Relaxed structures: K3RbBeAs2

In K3RbBeAs2, every Be atom was replaced by Mg, Zn or Cd. Each began in the structure of K3RbBeAs2, and the atoms and the lattice relaxed within its symmetry.

K3RbBeAs2 (R3m), relaxed in r2SCAN+D3(BJ)-ATM:
{"group": "R3m", "cell": {"a": 5.719, "c": 25.626}, "sites": [["As", "3a", 0, 0, 0.0823], ["As", "3a", 0, 0, 0.9211], ["Be", "3a", 0, 0, 0.0018], ["K", "3a", 0, 0, 0.209], ["K", "3a", 0, 0, 0.6222], ["K", "3a", 0, 0, 0.7917], ["Rb", "3a", 0, 0, 0.3718]]}

K3RbMgAs2 (R3m), relaxed in PBEsol:
{"group": "R3m", "cell": {"a": 5.864, "c": 27.504}, "sites": [["As", "3a", 0, 0, 0.0908], ["As", "3a", 0, 0, 0.9115], ["K", "3a", 0, 0, 0.2092], ["K", "3a", 0, 0, 0.6011], ["K", "3a", 0, 0, 0.792], ["Mg", "3a", 0, 0, 0.0012], ["Rb", "3a", 0, 0, 0.3941]]}

K3RbZnAs2 (R3m), relaxed in PBEsol:
{"group": "R3m", "cell": {"a": 5.77, "c": 26.607}, "sites": [["As", "3a", 0, 0, 0.0875], ["As", "3a", 0, 0, 0.9154], ["K", "3a", 0, 0, 0.2091], ["K", "3a", 0, 0, 0.6141], ["K", "3a", 0, 0, 0.7917], ["Rb", "3a", 0, 0, 0.3807], ["Zn", "3a", 0, 0, 0.0015]]}

K3RbCdAs2 (R3m), relaxed in PBEsol:
{"group": "R3m", "cell": {"a": 5.825, "c": 27.51}, "sites": [["As", "3a", 0, 0, 0.0912], ["As", "3a", 0, 0, 0.9112], ["Cd", "3a", 0, 0, 0.0011], ["K", "3a", 0, 0, 0.2088], ["K", "3a", 0, 0, 0.6068], ["K", "3a", 0, 0, 0.7922], ["Rb", "3a", 0, 0, 0.3888]]}

K3RbCdAs2 (R3m), relaxed in r2SCAN+D3(BJ)-ATM:
{"group": "R3m", "cell": {"a": 5.834, "c": 27.556}, "sites": [["As", "3a", 0, 0, 0.0913], ["As", "3a", 0, 0, 0.9114], ["Cd", "3a", 0, 0, 0.0013], ["K", "3a", 0, 0, 0.2089], ["K", "3a", 0, 0, 0.6065], ["K", "3a", 0, 0, 0.7923], ["Rb", "3a", 0, 0, 0.3882]]}
